Relaxed point defects in MgTi2O5 (Cmcm)

Each is one defect in a periodic cell, named by the atoms that it adds and removes. Nearby atoms may have rearranged, and its site needn't be the most stable one. Unless it was free, the lattice is the bulk crystal's, which may come from another functional.

One interstitial H atom (HMg10O50Ti20, charge +1), loosely relaxed in r2SCAN:
81
Lattice="0 -9.7248 0 0 0 10.0149 -9.3214 -4.8624 0" pbc="T T T"
O -5.604 -11.549 0.621
O -7.452 -6.714 0.6
O -3.737 -6.653 0.638
O -0.004 -6.727 0.609
Ti -0.01 -1.438 0.618
Ti -7.459 -11.014 0.669
Ti -3.751 -11.015 0.687
Ti -5.598 -6.164 0.668
Ti -1.872 -6.166 0.689
O -1.872 -1.785 0.654
O -7.475 -9.271 1.125
O -3.76 -9.263 1.137
O -5.836 -4.409 1.131
O -1.852 -4.405 1.127
O -8.859 -14.145 1.188
H -7.872 -4.423 1.22
Mg -9.32 -12.647 2.52
O -7.461 -11.821 2.501
Mg -7.453 -7.825 2.503
Mg -3.742 -7.816 2.508
O -5.6 -6.967 2.498
O -1.866 -6.991 2.496
Mg -5.606 -2.954 2.504
Mg -1.881 -2.957 2.507
O -3.746 -2.123 2.501
O -0.003 -2.112 2.478
O -7.462 -9.254 3.876
O -3.738 -9.266 3.876
O -0.045 -9.264 3.865
O -5.596 -4.401 3.872
O -1.877 -4.404 3.871
Ti -7.457 -11.002 4.34
Ti -3.739 -11.019 4.338
Ti -5.595 -6.154 4.337
Ti -1.872 -6.151 4.344
Ti -0.009 -1.306 4.343
O -5.604 -11.536 4.381
O -7.467 -6.672 4.371
O -3.734 -6.677 4.375
O -0.005 -6.672 4.371
O -1.87 -1.817 4.365
O -7.472 -12.762 5.643
Ti -0.014 -8.427 5.626
O -5.603 -7.901 5.648
O -1.869 -7.9 5.64
O -3.731 -3.042 5.633
O -0.011 -3.027 5.629
Ti -7.47 -8.419 5.674
Ti -3.742 -8.431 5.673
Ti -5.6 -3.563 5.671
Ti -1.875 -3.564 5.668
O -7.471 -10.168 6.139
O -3.73 -10.181 6.138
O -9.315 -5.307 6.132
O -5.603 -5.313 6.136
O -1.864 -5.314 6.135
O -5.583 -12.471 7.508
Mg -7.446 -11.618 7.495
Mg -3.728 -11.625 7.505
O -7.48 -7.589 7.522
O -3.726 -7.621 7.522
O -0.018 -7.594 7.521
Mg -5.589 -6.761 7.505
Mg -1.892 -6.759 7.491
O -1.87 -2.756 7.523
Mg -0.025 -1.871 7.515
O -7.458 -10.177 8.871
O -3.73 -10.192 8.888
O -5.543 -5.319 8.884
O -1.876 -5.336 8.878
O -0.112 -0.431 8.941
O -7.456 -12.752 9.33
Ti -7.438 -8.432 9.319
Ti -3.735 -8.443 9.338
Ti -0.006 -8.361 9.259
Ti -5.609 -3.562 9.317
Ti -1.906 -3.596 9.329
O -5.592 -7.912 9.383
O -1.865 -7.932 9.443
O -3.74 -3.066 9.42
O -0.015 -3.022 9.42

One interstitial H atom (HMg10O50Ti20, charge -1), loosely relaxed in r2SCAN:
81
Lattice="0 -9.7248 0 0 0 10.0149 -9.3214 -4.8624 0" pbc="T T T"
O -5.576 -11.563 0.628
O -7.385 -6.795 0.553
O -3.726 -6.7 0.618
O -0.002 -6.62 0.613
Ti -5.571 -6.172 0.645
Ti -1.855 -6.15 0.636
Ti -7.434 -11.032 0.655
Ti -3.666 -11.033 0.658
O -1.841 -1.814 0.665
Ti -9.171 -6.045 0.876
O -7.406 -9.294 1.13
O -3.702 -9.268 1.115
O -0.361 -9.123 1.079
O -5.548 -4.42 1.123
O -1.911 -4.41 1.126
H -8.118 -5.391 2.034
O -7.467 -11.872 2.505
Mg -7.438 -7.839 2.493
Mg -3.714 -7.825 2.492
Mg -0.028 -7.81 2.51
O -5.578 -6.986 2.504
O -1.877 -6.941 2.507
Mg -5.594 -2.966 2.49
Mg -1.9 -2.985 2.496
O -3.741 -2.119 2.514
O -0.043 -2.303 2.56
O -7.431 -9.284 3.869
O -3.729 -9.271 3.862
O -0.099 -9.261 3.885
O -5.573 -4.409 3.867
O -1.912 -4.402 3.882
Ti -7.456 -11.038 4.328
Ti -3.724 -11.018 4.328
Ti -9.309 -6.168 4.284
Ti -5.589 -6.164 4.319
Ti -1.867 -6.153 4.334
O -5.597 -11.549 4.384
O -7.455 -6.684 4.373
O -3.732 -6.681 4.39
O -0.006 -6.669 4.376
O -1.871 -1.807 4.392
O -7.462 -12.789 5.613
O -9.319 -7.917 5.613
O -5.606 -7.914 5.62
O -1.874 -7.904 5.633
Ti -7.47 -8.441 5.666
Ti -3.74 -8.422 5.683
Ti -0.018 -8.444 5.692
Ti -5.598 -3.572 5.674
Ti -1.86 -3.554 5.687
O -3.732 -3.047 5.65
O -7.473 -10.194 6.136
O -3.747 -10.178 6.138
O -9.303 -5.332 6.14
O -5.604 -5.323 6.134
O -1.848 -5.307 6.146
O -5.606 -12.475 7.507
Mg -7.469 -11.644 7.507
Mg -3.729 -11.637 7.504
O -7.458 -7.619 7.498
O -3.739 -7.594 7.472
O -0.003 -7.606 7.487
Mg -5.597 -6.772 7.503
Mg -1.867 -6.753 7.507
O -1.845 -2.714 7.507
Mg -9.3 -6.738 7.552
O -7.43 -10.213 8.879
O -3.699 -10.188 8.868
O -5.579 -5.318 8.873
O -1.864 -5.286 8.873
O -9.16 -5.325 8.956
Ti -7.459 -8.437 9.324
Ti -3.723 -8.437 9.336
O -5.565 -7.932 9.331
O -1.889 -7.86 9.299
O -7.462 -12.795 9.411
Ti -0.026 -8.443 9.356
O -9.306 -7.959 9.38
Ti -5.589 -3.558 9.351
Ti -1.832 -3.53 9.365
O -3.72 -3.027 9.368

One interstitial H atom (HMg10O50Ti20, atomic moments summing to 0.5 μB), loosely relaxed in r2SCAN:
81
Lattice="0 -9.7248 0 0 0 10.0149 -9.3214 -4.8624 0" pbc="T T T"
O -5.6 -11.553 0.616
O -7.464 -6.697 0.605
O -3.734 -6.696 0.619
O -0.009 -6.689 0.623
O -1.873 -1.839 0.605
Ti -7.461 -11.026 0.66
Ti -3.734 -11.034 0.656
Ti -5.585 -6.172 0.657
Ti -1.864 -6.167 0.66
Ti -0.017 -1.311 0.665
O -7.466 -9.276 1.13
O -3.739 -9.281 1.12
O -0.108 -9.28 1.118
O -5.524 -4.413 1.115
O -1.877 -4.416 1.123
H -7.383 -4.769 2.397
O -7.463 -11.845 2.496
Mg -7.466 -7.823 2.496
Mg -3.734 -7.832 2.493
Mg -0.014 -7.83 2.497
O -5.599 -6.986 2.497
O -1.874 -6.983 2.5
Mg -5.59 -2.964 2.493
Mg -1.868 -2.968 2.496
O -3.729 -2.116 2.491
O -0.006 -2.111 2.491
O -7.471 -9.275 3.866
O -3.739 -9.277 3.865
O -0.062 -9.272 3.883
O -5.564 -4.412 3.872
O -1.874 -4.417 3.868
Ti -7.46 -11.029 4.328
Ti -3.732 -11.027 4.329
Ti -5.594 -6.169 4.332
Ti -1.868 -6.17 4.331
Ti -0.011 -1.303 4.344
O -5.598 -11.549 4.371
O -7.466 -6.686 4.383
O -3.735 -6.692 4.378
O -0.007 -6.69 4.375
O -1.871 -1.832 4.374
O -7.466 -12.782 5.62
O -5.602 -7.919 5.624
O -1.873 -7.916 5.635
O -3.738 -3.054 5.628
O -0.011 -3.057 5.624
Ti -7.469 -8.436 5.67
Ti -3.74 -8.436 5.672
Ti -0.014 -8.44 5.671
Ti -5.604 -3.579 5.669
Ti -1.879 -3.579 5.67
O -7.46 -10.192 6.13
O -3.731 -10.191 6.13
O -9.32 -5.333 6.14
O -5.604 -5.33 6.134
O -1.872 -5.331 6.134
O -5.606 -12.48 7.504
Mg -7.468 -11.638 7.503
Mg -3.738 -11.641 7.498
O -7.466 -7.625 7.504
O -3.743 -7.62 7.499
O -0.007 -7.62 7.507
Mg -5.604 -6.781 7.504
Mg -1.875 -6.782 7.506
O -1.873 -2.758 7.5
Mg -0.005 -1.921 7.508
O -7.464 -10.193 8.879
O -3.73 -10.193 8.868
O -9.292 -5.332 8.874
O -5.605 -5.332 8.873
O -1.875 -5.334 8.874
Ti -7.47 -8.432 9.343
Ti -3.74 -8.443 9.335
Ti -0.017 -8.443 9.335
Ti -5.602 -3.576 9.332
Ti -1.878 -3.579 9.331
O -7.468 -12.791 9.399
O -5.598 -7.92 9.379
O -1.877 -7.914 9.367
O -3.736 -3.05 9.371
O -0.013 -3.064 9.373
